Relaxed point defects in LaCuTeSe (P21/c)

Each is one defect in a periodic cell, named by the atoms that it adds and removes. Nearby atoms may have rearranged, and its site needn't be the most stable one. Unless it was free, the lattice is the bulk crystal's, which may come from another functional.

One Se vacancy (Cu12La12Se11Te12, charge +2), relaxed in r2SCAN+rVV10:
47
Lattice="6.6395 7.8985 -0.024 7.266 0 -7.574 -6.013 7.8985 -7.5261" pbc="T T T"
La 6.724 12.122 -13.546
Te 3.556 11.055 -13.398
La 2.134 8.14 -12.986
Cu 3.92 5.187 -11.698
Cu 4.286 12.935 -11.726
Se 1.579 5.731 -11.366
Se 6.925 10.055 -11.376
Se 0.325 10.184 -11.322
Cu 4.585 10.516 -10.975
La -0.253 7.644 -9.733
La 6.413 7.632 -9.687
Te 3.316 8.661 -9.608
Te 9.888 8.724 -9.645
Te 4.91 4.774 -9.258
Te 4.85 12.691 -9.256
La 8.441 11.585 -9.238
La 1.877 11.424 -9.03
Cu 3.645 6.605 -7.85
Cu -3.049 6.669 -7.89
Cu 10.24 6.651 -7.935
Se 1.247 14.015 -7.667
Se 6.635 1.765 -7.576
Se 1.268 6.126 -7.57
Se 6.609 9.729 -7.593
Se 7.899 6.109 -7.468
Se -0.052 9.634 -7.543
Cu 10.913 9.178 -7.258
Cu -2.414 9.126 -7.219
Cu 4.303 9.075 -7.167
La 5.997 4.165 -6.069
Te 2.966 3.147 -5.897
La -0.569 4.268 -5.913
Te 2.993 10.999 -5.871
Te -2.073 7.085 -5.461
Te 11.179 7.097 -5.493
La 8.113 8.313 -5.488
Te 4.695 7.031 -5.387
La 1.511 8.162 -5.415
Cu 3.301 5.161 -4.123
Se 0.975 5.747 -3.766
Se 6.273 10.093 -3.79
Cu 3.941 2.703 -3.452
Cu 3.93 10.62 -3.422
Te 2.63 0.771 -2.171
La 5.624 7.726 -2.132
Te 4.316 4.777 -1.73
La 1.21 3.68 -1.642

One Se vacancy (Cu12La12Se11Te12, charge +1, atomic moments summing to 0.3 μB), relaxed in r2SCAN+rVV10:
47
Lattice="6.6395 7.8985 -0.024 7.266 0 -7.574 -6.013 7.8985 -7.5261" pbc="T T T"
La 6.697 12.125 -13.512
Te 3.566 11.047 -13.418
La 2.147 8.149 -12.981
Cu 3.931 5.178 -11.692
Cu 4.015 12.974 -11.711
Se 1.588 5.736 -11.354
Se 6.918 10.059 -11.366
Se 0.307 10.108 -11.321
Cu 4.572 10.56 -10.991
La -0.248 7.633 -9.705
La 6.4 7.633 -9.699
Te 9.92 8.719 -9.661
Te 3.311 8.702 -9.617
Te 4.849 12.702 -9.279
Te 4.908 4.778 -9.247
La 8.46 11.576 -9.231
La 1.832 11.521 -9.14
Cu 3.635 6.639 -7.868
Cu 10.247 6.638 -7.937
Cu -3.046 6.665 -7.888
Se 6.633 1.777 -7.567
Se 1.271 6.117 -7.563
Se 6.644 9.703 -7.579
Se 1.244 14.022 -7.625
Se 7.9 6.111 -7.52
Se -0.035 9.664 -7.546
Cu -2.393 9.125 -7.216
Cu 4.315 9.106 -7.186
Cu 10.924 9.142 -7.245
La 6.075 4.189 -5.965
Te 2.988 3.119 -5.894
La -0.563 4.248 -5.923
Te 2.996 11.011 -5.891
Te -2.062 7.077 -5.461
Te 11.152 7.06 -5.476
Te 4.673 7.037 -5.421
La 1.518 8.167 -5.418
La 8.119 8.222 -5.432
Cu 3.31 5.159 -4.134
Se 0.979 5.739 -3.773
Se 6.282 10.086 -3.796
Cu 3.944 2.705 -3.452
Cu 3.937 10.627 -3.435
Te 2.655 0.788 -2.155
La 5.686 7.697 -2.145
Te 4.325 4.773 -1.732
La 1.206 3.672 -1.639

One Te vacancy (Cu12La12Se12Te11, charge +2), loosely relaxed in r2SCAN+rVV10:
47
Lattice="6.6395 7.8985 -0.024 7.266 0 -7.574 -6.013 7.8985 -7.5261" pbc="T T T"
La 6.705 12.159 -13.579
Te 3.6 10.993 -13.458
La 2.042 8.133 -13.126
Cu 3.867 5.24 -11.675
Cu 3.943 13.282 -11.706
Se 6.925 10.025 -11.405
Se 1.547 5.844 -11.317
Se 0.402 9.965 -11.316
Cu 4.82 11.039 -11.244
La -0.383 7.582 -9.731
La 6.475 7.587 -9.738
Te 9.9 8.719 -9.704
Te 4.92 4.794 -9.322
La 8.373 11.553 -9.284
La 1.752 11.633 -9.244
Te 4.833 12.585 -9.22
Cu 10.259 6.656 -7.986
Cu -3.057 6.674 -7.907
Se 6.619 1.799 -7.682
Se 1.246 14.011 -7.652
Se 1.201 6.146 -7.614
Se 7.92 6.101 -7.612
Se 0.049 9.665 -7.625
Se 6.504 9.668 -7.617
Cu 3.481 5.517 -7.31
Cu 10.932 9.142 -7.32
Cu -2.335 9.154 -7.271
La -0.617 4.365 -5.95
Te 3.073 3.146 -5.935
La 6.188 4.186 -5.938
Te 2.918 11.155 -5.879
Cu 4.795 9.417 -5.849
Te 11.255 7.116 -5.58
Te 4.559 6.939 -5.477
Te -2.13 7.161 -5.452
La 1.548 8.184 -5.47
La 8.167 8.206 -5.54
Cu 3.285 5.133 -4.065
Se 7.625 5.778 -3.851
Se 6.29 10.064 -3.903
Se 0.962 5.753 -3.812
Cu 4.034 2.703 -3.474
Cu 3.918 10.628 -3.457
La 5.721 7.613 -2.252
Te 2.656 0.842 -2.157
La 1.179 3.675 -1.698
Te 4.281 4.733 -1.689

One La vacancy (Cu12La11Se12Te12, charge -3), relaxed in r2SCAN+rVV10:
47
Lattice="6.6395 7.8985 -0.024 7.266 0 -7.574 -6.013 7.8985 -7.5261" pbc="T T T"
La 6.677 12.168 -13.522
Te 3.598 10.957 -13.409
Cu 3.894 13.029 -11.768
Cu 3.959 5.172 -11.695
Se 1.618 5.715 -11.376
Se 6.92 10.04 -11.388
Se 0.277 10.139 -11.32
Cu 4.579 10.63 -10.991
La -0.119 7.658 -9.872
La 6.326 7.629 -9.752
Te 9.962 8.736 -9.679
Te -3.282 8.709 -9.629
Te 3.296 8.722 -9.629
La 8.43 11.597 -9.294
Te 4.925 12.703 -9.291
Te 4.884 4.768 -9.226
La 1.823 11.594 -9.194
Cu -3.04 6.63 -7.865
Cu 3.604 6.675 -7.901
Cu 10.218 6.698 -7.922
Se 1.249 6.109 -7.596
Se 7.862 6.135 -7.599
Se 0.005 9.666 -7.581
Se 6.641 9.682 -7.587
Se 6.665 1.766 -7.521
Se 1.274 13.949 -7.544
Cu -2.351 9.096 -7.162
Cu 4.273 9.135 -7.243
Cu 10.962 9.166 -7.241
Te 2.981 3.126 -5.885
La -0.58 4.248 -5.926
La 6.11 4.182 -5.935
Te 3.006 10.977 -5.86
Te -2.032 7.045 -5.459
Te 4.561 7.048 -5.458
Te 11.171 7.094 -5.498
La 1.456 8.124 -5.445
La 8.14 8.158 -5.43
Cu 3.302 5.15 -4.121
Se 0.955 5.699 -3.752
Se 7.579 5.759 -3.794
Se 6.321 10.055 -3.786
Cu 3.967 2.741 -3.419
Cu 3.978 10.632 -3.442
La 5.813 7.644 -2.038
Te 4.241 4.81 -1.674
La 1.199 3.615 -1.566

One Cu vacancy (Cu11La12Se12Te12, charge -1), loosely relaxed in r2SCAN+rVV10:
47
Lattice="6.6395 7.8985 -0.024 7.266 0 -7.574 -6.013 7.8985 -7.5261" pbc="T T T"
La 6.652 12.135 -13.495
Te 3.636 11.029 -13.38
La 2.098 8.184 -12.998
Cu 3.925 5.171 -11.682
Se 1.579 5.73 -11.344
Se 0.283 10.07 -11.319
Se 6.934 10.054 -11.349
Cu 4.601 10.584 -10.959
La -0.265 7.614 -9.704
La 6.371 7.626 -9.714
Te 9.96 8.742 -9.679
Te 3.307 8.712 -9.643
Te 4.89 4.776 -9.243
La 1.852 11.593 -9.223
La 8.441 11.57 -9.212
Te 4.925 12.645 -9.21
Cu -3.019 6.63 -7.892
Cu 3.61 6.665 -7.908
Cu 10.241 6.662 -7.94
Se 6.653 1.838 -7.61
Se 1.262 6.121 -7.553
Se 7.896 6.114 -7.583
Se 6.656 9.64 -7.552
Se -0.021 9.684 -7.568
Se 1.26 14.008 -7.562
Cu -2.395 9.148 -7.188
Cu 4.286 9.14 -7.22
Cu 10.962 9.126 -7.234
La -0.603 4.231 -5.955
Te 3.006 3.132 -5.891
La 6.107 4.265 -5.906
Te 2.983 11.017 -5.881
Te 11.273 7.114 -5.569
Te 4.554 7.075 -5.477
Te -2.076 7.076 -5.445
La 8.205 8.128 -5.411
La 1.497 8.166 -5.422
Cu 3.291 5.167 -4.137
Se 0.946 5.732 -3.788
Se 7.599 5.75 -3.781
Se 6.32 10.062 -3.812
Cu 3.972 10.632 -3.452
Cu 3.951 2.725 -3.44
La 5.75 7.624 -2.18
Te 2.7 0.805 -2.114
Te 4.265 4.773 -1.695
La 1.214 3.662 -1.631

One interstitial Se atom (Cu12La12Se13Te12, charge -2), relaxed in r2SCAN+rVV10:
49
Lattice="6.6395 7.8985 -0.024 7.266 0 -7.574 -6.013 7.8985 -7.5261" pbc="T T T"
Te 3.695 11.06 -13.536
La 6.746 12.065 -13.433
Te 5.229 15.008 -12.98
La 2.094 8.294 -12.897
Cu 3.835 5.113 -11.801
Cu 3.92 13.111 -11.701
Se 7.075 10.025 -11.31
Se 0.182 10.155 -11.302
Se 1.497 5.778 -11.212
Cu 4.791 10.829 -11.183
Te 3.376 9.089 -10.005
Cu 3.258 6.506 -9.782
Te 5.031 4.477 -9.566
La 6.261 7.631 -9.586
La -0.375 7.668 -9.639
Te -3.381 8.747 -9.524
Te 9.905 8.734 -9.444
Te 4.827 12.687 -9.266
La 1.736 11.624 -9.186
La 8.48 11.582 -9.074
Cu -3.011 6.682 -7.84
Cu 10.232 6.661 -7.838
Se 4.06 6.871 -7.572
Se 0.837 6.024 -7.457
Se 7.859 6.155 -7.497
Se 0.065 9.624 -7.507
Se 6.631 9.737 -7.482
Se 6.567 1.988 -7.404
Cu 4.279 9.262 -7.357
Se 1.32 13.993 -7.382
Cu -2.276 9.108 -7.132
Cu 10.863 9.263 -7.089
La 5.784 4.578 -5.974
Te 2.973 10.943 -5.883
Te 2.885 3.21 -5.717
La -0.666 4.205 -5.74
La 1.706 7.989 -5.48
Te -2.142 7.088 -5.387
La 8.15 8.17 -5.355
Te 4.618 7.182 -4.593
Cu 3.253 5.163 -3.883
Se 7.617 5.745 -3.783
Se 0.925 5.784 -3.657
Se 6.409 9.983 -3.707
Cu 3.967 10.324 -3.518
Cu 3.899 2.787 -3.285
La 5.832 7.717 -1.814
La 1.172 3.722 -1.535
Te 4.308 4.769 -1.48

One interstitial Se atom (Cu12La12Se13Te12, charge -1, atomic moments summing to 0.7 μB), loosely relaxed in r2SCAN+rVV10:
49
Lattice="6.6395 7.8985 -0.024 7.266 0 -7.574 -6.013 7.8985 -7.5261" pbc="T T T"
Te 3.668 11.07 -13.513
La 6.729 12.075 -13.439
Te 5.246 15.01 -12.979
La 2.099 8.301 -12.894
Cu 3.855 5.145 -11.816
Cu 3.929 13.124 -11.688
Se 7.032 10.013 -11.326
Se 0.194 10.158 -11.294
Se 1.521 5.782 -11.229
Cu 4.742 10.793 -11.165
Te 3.36 9.026 -9.938
Cu 3.257 6.482 -9.682
La 6.31 7.629 -9.573
La -0.375 7.669 -9.647
Te 4.94 4.505 -9.516
Te 9.913 8.728 -9.458
Te 4.828 12.663 -9.255
La 1.741 11.615 -9.183
La 8.439 11.528 -9.117
Cu -3.012 6.68 -7.848
Cu 10.244 6.66 -7.836
Se 0.931 6.035 -7.507
Se 7.877 6.15 -7.484
Se 4.206 6.87 -7.46
Se 0.04 9.644 -7.526
Se 6.642 9.735 -7.486
Se 6.572 1.982 -7.425
Se 1.317 14.003 -7.393
Cu 4.284 9.288 -7.34
Cu -2.3 9.126 -7.143
Cu 10.877 9.255 -7.1
La 5.854 4.524 -5.9
Te 2.97 10.951 -5.881
Te 2.924 3.226 -5.758
La -0.662 4.216 -5.795
La 1.615 8.034 -5.47
Te -2.113 7.102 -5.411
La 8.172 8.191 -5.358
Te 4.522 7.15 -4.634
Cu 3.206 5.109 -3.9
Se 7.619 5.768 -3.758
Se 0.891 5.768 -3.675
Se 6.387 10.031 -3.711
Cu 3.965 10.352 -3.514
Cu 3.894 2.758 -3.308
Te 2.621 0.852 -2.004
La 5.842 7.726 -1.874
La 1.193 3.733 -1.53
Te 4.303 4.776 -1.509

One interstitial Te atom (Cu12La12Se12Te13, charge -2), relaxed in r2SCAN+rVV10:
49
Lattice="6.6395 7.8985 -0.024 7.266 0 -7.574 -6.013 7.8985 -7.5261" pbc="T T T"
Te 3.674 11.038 -13.49
La 6.734 12.138 -13.531
La 2.186 8.243 -13.009
Te 5.247 14.983 -12.952
Cu 3.974 5.186 -11.806
Cu 3.905 13.099 -11.716
Se 1.635 5.812 -11.389
Se 0.289 10.121 -11.37
Se 6.969 10.119 -11.411
Cu 4.631 10.711 -11.098
Te 3.331 8.805 -9.866
La -0.201 7.674 -9.71
La 6.501 7.668 -9.722
Te -3.331 8.671 -9.608
Te 9.949 8.746 -9.535
Te 4.983 4.684 -9.446
La 1.814 11.616 -9.268
La 8.571 11.64 -9.328
Te 4.906 12.729 -9.311
Cu 3.413 6.502 -8.494
Cu 10.466 6.623 -7.884
Cu -2.971 6.681 -7.886
Se 6.761 9.989 -7.775
Se 8.132 6.045 -7.652
Se 1.268 6.124 -7.553
Se 0.09 9.666 -7.577
Cu 4.322 9.746 -7.623
Se 6.606 1.88 -7.497
Se 1.346 13.991 -7.505
Cu 10.953 9.088 -7.182
Cu -2.274 9.161 -7.241
Te 5.181 7.396 -6.912
Te 3.011 3.115 -5.952
La 5.949 4.423 -5.963
La -0.553 4.215 -5.922
Te 2.965 11.021 -5.9
La 8.141 8.182 -5.643
Te -1.995 7.106 -5.488
La 1.472 8.118 -5.356
Te 4.099 6.771 -4.306
Se 7.598 5.818 -3.863
Se 6.318 9.945 -3.898
Cu 2.975 4.637 -3.811
Se 0.813 5.639 -3.718
Cu 3.956 2.471 -3.504
Cu 3.984 10.521 -3.503
La 5.869 7.671 -1.999
La 1.185 3.583 -1.602
Te 4.341 4.66 -1.533

One interstitial La atom (Cu12La13Se12Te12, charge +3), loosely relaxed in r2SCAN+rVV10:
49
Lattice="6.6395 7.8985 -0.024 7.266 0 -7.574 -6.013 7.8985 -7.5261" pbc="T T T"
Te 3.615 10.992 -13.496
La 6.724 12.132 -13.465
La 2.116 8.107 -13.004
Te 5.277 14.929 -12.937
Cu 3.945 5.233 -11.701
Cu 3.933 13.01 -11.736
Se 0.322 10.017 -11.368
Se 1.612 5.729 -11.299
Se 6.799 10.054 -11.31
Cu 4.47 10.583 -11.02
Te 10.098 8.813 -9.877
La -0.209 7.614 -9.654
Te 3.183 8.695 -9.654
La 6.165 7.693 -9.591
Te 4.877 4.724 -9.255
La 8.45 11.55 -9.256
Te 4.918 12.667 -9.305
La 1.84 11.57 -9.235
Cu -3.089 6.591 -7.96
Cu 3.577 6.655 -7.948
Se 6.705 1.643 -7.665
Se 7.988 6.125 -7.692
Cu 10.401 6.134 -7.564
Se -0.112 9.761 -7.644
Se 6.671 9.781 -7.605
Se 1.192 13.966 -7.621
Cu 11.106 8.668 -7.478
Se 1.317 6.042 -7.373
Cu -2.442 9.128 -7.33
Cu 4.223 9.319 -7.333
Te 3.357 2.709 -6.218
La -0.849 4.243 -6.074
La 6.39 4.119 -6.047
Te 2.855 11.043 -5.908
Te 4.95 7.278 -5.816
Te -2.121 7.133 -5.565
La 8.186 8.133 -5.501
La 1.211 8.366 -5.437
La 2.958 5.275 -4.85
Se 6.36 10.082 -3.96
Se 7.631 5.696 -3.874
Se 0.458 5.794 -3.713
Cu 3.976 2.479 -3.598
Cu 4.069 10.74 -3.591
La 5.836 7.59 -2.29
Te 2.67 0.719 -2.212
Cu 2.156 6.415 -2.154
Te 4.201 4.688 -1.942
La 1.126 3.471 -1.681

One interstitial La atom (Cu12La13Se12Te12, charge +2, atomic moments summing to 0.5 μB), loosely relaxed in r2SCAN+rVV10:
49
Lattice="6.6395 7.8985 -0.024 7.266 0 -7.574 -6.013 7.8985 -7.5261" pbc="T T T"
Te 3.606 10.992 -13.5
La 6.731 12.102 -13.467
La 2.107 8.103 -13.008
Te 5.278 14.912 -12.929
Cu 3.937 5.219 -11.714
Cu 3.93 13.009 -11.72
Se 0.325 10.011 -11.376
Se 1.608 5.726 -11.304
Se 6.795 10.069 -11.292
Cu 4.47 10.597 -11.016
Te 10.089 8.815 -9.881
Te 3.191 8.698 -9.667
La -0.206 7.614 -9.644
La 6.193 7.699 -9.609
Te 4.872 4.726 -9.263
Te 4.899 12.678 -9.279
La 1.823 11.567 -9.238
La 8.448 11.554 -9.245
Cu 3.584 6.666 -7.958
Cu -3.107 6.614 -7.941
Se 6.698 1.636 -7.669
Se 7.995 6.132 -7.683
Se -0.102 9.75 -7.651
Cu 10.409 6.126 -7.563
Se 6.673 9.787 -7.599
Se 1.178 13.963 -7.618
Cu 11.101 8.662 -7.465
Se 1.316 6.039 -7.399
Cu -2.438 9.132 -7.326
Cu 4.225 9.317 -7.339
Te 3.347 2.716 -6.217
La 6.375 4.117 -6.054
La -0.835 4.241 -6.056
Te 2.856 11.034 -5.926
Te 4.999 7.294 -5.842
Te -2.122 7.133 -5.551
La 8.195 8.138 -5.503
La 1.217 8.318 -5.404
La 2.979 5.337 -4.876
Se 6.344 10.074 -3.95
Se 7.624 5.692 -3.877
Se 0.465 5.763 -3.688
Cu 3.977 2.482 -3.613
Cu 4.046 10.73 -3.599
La 5.835 7.589 -2.292
Te 2.668 0.731 -2.207
Cu 2.171 6.42 -2.153
Te 4.202 4.684 -1.945
La 1.12 3.489 -1.688

One interstitial Cu atom (Cu13La12Se12Te12, charge +1), loosely relaxed in r2SCAN+rVV10:
49
Lattice="6.6395 7.8985 -0.024 7.266 0 -7.574 -6.013 7.8985 -7.5261" pbc="T T T"
Te 3.582 10.988 -13.466
La 6.648 12.097 -13.546
La 2.121 8.118 -13.004
Cu 3.899 5.139 -11.705
Cu 3.902 13.027 -11.737
Se 1.553 5.679 -11.365
Se 0.308 9.999 -11.375
Se 6.872 10.026 -11.378
Cu 4.529 10.575 -11.032
La -0.294 7.591 -9.77
La 6.294 7.583 -9.764
Te 9.973 8.707 -9.755
Te 3.274 8.661 -9.662
Te -3.369 8.618 -9.64
Te 4.851 4.697 -9.267
La 8.42 11.503 -9.262
Te 4.897 12.615 -9.299
La 1.81 11.523 -9.241
Cu 10.234 6.558 -8.024
Cu -3.021 6.591 -7.919
Cu 3.561 6.586 -7.946
Se 7.874 6.071 -7.669
Se -0.076 9.667 -7.651
Se 6.653 1.752 -7.626
Se 1.183 6.052 -7.575
Se 6.605 9.63 -7.625
Se 1.269 13.953 -7.566
Cu 10.97 9.022 -7.352
Cu -2.405 9.104 -7.22
Cu 4.235 9.104 -7.237
La -0.69 4.157 -5.98
La 6.062 4.176 -5.985
Te 3.073 2.926 -5.868
Te 2.918 11.003 -5.925
Cu 2.66 5.383 -5.722
Te 11.197 7.029 -5.566
Te -2.094 7.041 -5.484
Te 4.572 7.101 -5.52
La 8.125 8.09 -5.508
La 1.354 8.238 -5.502
Se 0.882 5.68 -3.868
Se 7.575 5.686 -3.864
Se 6.299 10.006 -3.865
Cu 3.962 10.596 -3.525
Cu 3.983 2.502 -3.429
Cu 3.127 6.361 -3.344
La 5.839 7.6 -2.16
Te 4.282 4.664 -1.797
La 1.213 3.597 -1.705

Se in place of one La atom (Cu12La11Se13Te12, charge +1), loosely relaxed in r2SCAN+rVV10:
48
Lattice="6.6395 7.8985 -0.024 7.266 0 -7.574 -6.013 7.8985 -7.5261" pbc="T T T"
La 6.749 12.096 -13.487
Te 3.615 10.889 -13.411
Se 1.526 8.145 -13.281
Cu 3.884 12.942 -11.769
Cu 3.988 5.187 -11.662
Se 1.675 5.785 -11.417
Se 6.922 10.041 -11.365
Se 0.322 10.099 -11.378
Cu 4.565 10.551 -11
La -0.13 7.638 -9.824
La 6.39 7.607 -9.727
Te 9.942 8.724 -9.655
Te -3.249 8.727 -9.622
Te 3.331 8.671 -9.632
La 8.435 11.585 -9.266
Te 4.938 12.667 -9.308
Te 4.933 4.722 -9.193
La 1.907 11.493 -9.164
Cu 10.212 6.651 -7.971
Cu -2.992 6.606 -7.891
Cu 3.613 6.625 -7.892
Se 1.259 6.104 -7.596
Se 7.89 6.096 -7.559
Se 0.048 9.67 -7.603
Se 6.633 9.683 -7.59
Se 6.551 1.746 -7.491
Se 1.276 14.227 -7.471
Cu 4.258 9.193 -7.264
Cu -2.256 9.106 -7.181
Cu 10.844 9.118 -7.209
Te 2.961 3.133 -5.857
La -0.548 4.238 -5.914
La 6.048 4.289 -5.889
Te 2.983 11.033 -5.867
Te 11.099 6.961 -5.551
Te -2.049 7.057 -5.459
Te 4.561 7.1 -5.473
La 1.462 8.13 -5.443
La 8.086 8.197 -5.415
Cu 3.352 5.181 -4.092
Se 1.008 5.711 -3.753
Se 7.627 5.747 -3.741
Se 6.286 10.073 -3.748
Cu 3.988 2.739 -3.437
Cu 3.942 10.627 -3.437
La 5.716 7.624 -2.211
Te 4.331 4.749 -1.671
La 1.242 3.642 -1.601

Se in place of one La atom (Cu12La11Se13Te12, charge +3), loosely relaxed in r2SCAN+rVV10:
48
Lattice="6.6395 7.8985 -0.024 7.266 0 -7.574 -6.013 7.8985 -7.5261" pbc="T T T"
Te 3.58 10.849 -13.366
La 6.774 12.107 -13.446
Se 1.411 8.259 -13.31
Cu 3.875 12.9 -11.781
Cu 3.986 5.189 -11.665
Se 1.685 5.812 -11.414
Se 6.915 10.015 -11.369
Se 0.32 10.079 -11.378
Cu 4.565 10.516 -10.977
La -0.089 7.616 -9.778
La 6.406 7.598 -9.713
Te 9.948 8.706 -9.68
Te -3.232 8.725 -9.589
Te 3.345 8.682 -9.578
Te 4.913 12.688 -9.35
La 8.448 11.597 -9.31
Te 4.933 4.727 -9.217
La 1.888 11.535 -9.157
Cu 10.234 6.69 -7.961
Cu -3.026 6.603 -7.899
Cu 3.616 6.578 -7.885
Se 1.276 6.06 -7.568
Se 7.926 6.065 -7.573
Se 0.013 9.714 -7.593
Se 6.653 9.729 -7.617
Se 6.512 1.786 -7.534
Se 1.274 14.195 -7.461
Cu 4.314 9.19 -7.233
Cu 10.789 9.179 -7.25
Cu -2.269 9.091 -7.141
La -0.544 4.236 -5.913
La 6.065 4.309 -5.894
Te 3.007 11.017 -5.864
Te 2.991 3.128 -5.805
Te 11.12 6.947 -5.551
Te -2.084 7.043 -5.477
Te 4.564 7.095 -5.482
La 1.469 8.134 -5.47
La 8.075 8.196 -5.452
Cu 3.339 5.228 -4.074
Se 0.992 5.731 -3.769
Se 7.634 5.761 -3.766
Se 6.302 10.047 -3.754
Cu 3.998 2.712 -3.422
Cu 3.969 10.59 -3.42
La 5.747 7.584 -2.212
Te 4.31 4.738 -1.673
La 1.241 3.65 -1.647

Se in place of one La atom (Cu12La11Se13Te12, charge -1), loosely relaxed in r2SCAN+rVV10:
48
Lattice="6.6395 7.8985 -0.024 7.266 0 -7.574 -6.013 7.8985 -7.5261" pbc="T T T"
Se 3.103 8.368 -13.659
La 6.742 12.114 -13.425
Te 3.59 11.111 -13.272
Te 5.174 14.897 -13.041
Cu 3.921 5.066 -11.565
Cu 3.885 13.159 -11.575
Se 0.294 10.096 -11.376
Se 1.612 5.677 -11.33
Se 6.91 10.018 -11.317
Cu 4.597 10.689 -10.899
La -0.1 7.648 -9.892
La 6.332 7.614 -9.635
Te 3.289 8.712 -9.618
Te 9.939 8.696 -9.641
La 1.755 11.537 -9.215
La 8.447 11.576 -9.227
Te 4.818 12.756 -9.156
Te 4.9 4.707 -9.147
Cu 3.567 6.638 -7.895
Cu 10.224 6.639 -7.931
Cu -3.229 6.726 -7.809
Se 1.201 6.111 -7.551
Se 7.886 6.06 -7.564
Se 6.605 9.678 -7.563
Se 1.134 13.914 -7.559
Se 6.742 1.729 -7.541
Cu -2.405 9.252 -7.457
Se -0.072 9.628 -7.539
Cu 4.236 9.108 -7.228
Cu 11.018 9.115 -7.237
La -0.625 4.181 -5.956
Te 2.974 3.091 -5.949
La 6.056 4.182 -5.932
Te 2.972 10.994 -5.855
Te 4.52 7.036 -5.458
La 8.137 8.14 -5.451
La 1.486 8.137 -5.428
Te -2.086 6.97 -5.15
Cu 3.225 5.134 -4.162
Se 0.869 5.734 -3.807
Se 7.53 5.746 -3.8
Se 6.266 10.045 -3.824
Cu 3.989 2.775 -3.524
Cu 3.938 10.576 -3.412
Te 2.728 0.837 -2.329
La 5.733 7.615 -2.133
La 1.15 3.628 -1.689
Te 4.199 4.767 -1.717

Se in place of one La atom (Cu12La11Se13Te12, charge -3), relaxed in r2SCAN+rVV10:
48
Lattice="6.6395 7.8985 -0.024 7.266 0 -7.574 -6.013 7.8985 -7.5261" pbc="T T T"
Te 3.298 11.697 -13.586
La 6.639 12.193 -13.521
Se 3.529 9.245 -13.056
Cu 3.932 5.059 -11.662
Cu 3.833 13.308 -11.631
Se 6.914 10.005 -11.454
Se 1.611 5.696 -11.396
Se 0.276 10.148 -11.337
Cu 4.541 10.29 -11.078
La -0.149 7.643 -9.904
La 6.264 7.599 -9.813
Te 9.907 8.705 -9.683
Te -3.3 8.702 -9.615
Te 3.214 8.619 -9.483
Te 4.903 12.557 -9.431
La 8.393 11.556 -9.328
Te 4.85 4.736 -9.21
La 1.787 11.561 -9.205
Cu -2.993 6.36 -7.86
Cu 10.158 6.7 -7.917
Cu 3.555 6.583 -7.814
Se 1.179 6.033 -7.625
Se 7.769 6.217 -7.633
Se 6.616 9.614 -7.644
Se -0.033 9.665 -7.588
Se 6.607 1.825 -7.515
Se 1.29 13.904 -7.499
Cu -2.213 8.711 -7.259
Cu 10.902 9.222 -7.283
Cu 4.276 9.07 -7.185
Te 2.911 3.109 -5.857
La -0.494 4.048 -5.894
La 6.013 4.246 -5.934
Te 2.994 10.923 -5.86
Te -1.91 6.741 -5.483
Te 11.185 7.168 -5.534
La 1.431 8.07 -5.504
Te 4.504 7.033 -5.402
La 8.094 8.146 -5.402
Cu 3.282 5.115 -4.094
Se 0.948 5.681 -3.756
Se 7.461 5.841 -3.713
Se 6.261 9.954 -3.741
Cu 3.963 2.71 -3.415
Cu 3.931 10.566 -3.424
La 5.76 7.621 -1.926
Te 4.177 4.792 -1.654
La 1.108 3.636 -1.63

Se in place of one La atom (Cu12La11Se13Te12, charge -5), relaxed in r2SCAN+rVV10:
48
Lattice="6.6395 7.8985 -0.024 7.266 0 -7.574 -6.013 7.8985 -7.5261" pbc="T T T"
La 6.53 12.011 -13.426
Te 3.462 11.311 -13.106
Cu 3.957 5.055 -11.596
Cu 3.816 13.394 -11.635
Se 0.438 10.152 -11.485
Se 1.585 5.582 -11.371
Se 6.875 9.961 -11.299
Cu 4.546 10.456 -10.964
La -0.023 7.643 -10.017
La 6.288 7.519 -9.665
Te 9.942 8.698 -9.685
Te 3.255 8.667 -9.606
La 1.818 11.531 -9.295
Te 4.844 12.763 -9.265
La 8.389 11.555 -9.202
Te 4.72 4.828 -9.123
Cu 10.209 6.674 -7.965
Cu 3.431 6.681 -7.807
Cu -2.131 8.719 -7.774
Se 6.222 2.16 -7.561
Se 1.093 6.105 -7.571
Se 7.888 6.078 -7.569
Cu -3.121 6.395 -7.577
Se 0.003 9.592 -7.574
Se 6.558 9.682 -7.566
Se 1.235 13.475 -7.353
Se -4.391 8.535 -7.32
Cu 4.206 9.13 -7.238
Cu 10.663 9.197 -7.198
Te 2.834 3.242 -5.935
La 6.077 4.39 -5.856
La -0.568 4.152 -5.741
Te 2.987 10.852 -5.725
Te 11.244 7.132 -5.636
Te 4.487 7.121 -5.447
La 1.377 8.01 -5.358
La 8.085 8.186 -5.438
Te -1.989 6.906 -5.213
Cu 3.286 5.252 -4.099
Cu 4.224 3.025 -3.657
Se 0.968 5.599 -3.606
Se 7.458 5.978 -3.605
Se 6.349 9.955 -3.583
Cu 4.03 10.597 -3.33
Te 3.077 0.985 -2.791
Te 4.286 4.814 -1.678
La 5.966 7.664 -1.521
La 1.441 3.316 -1.307
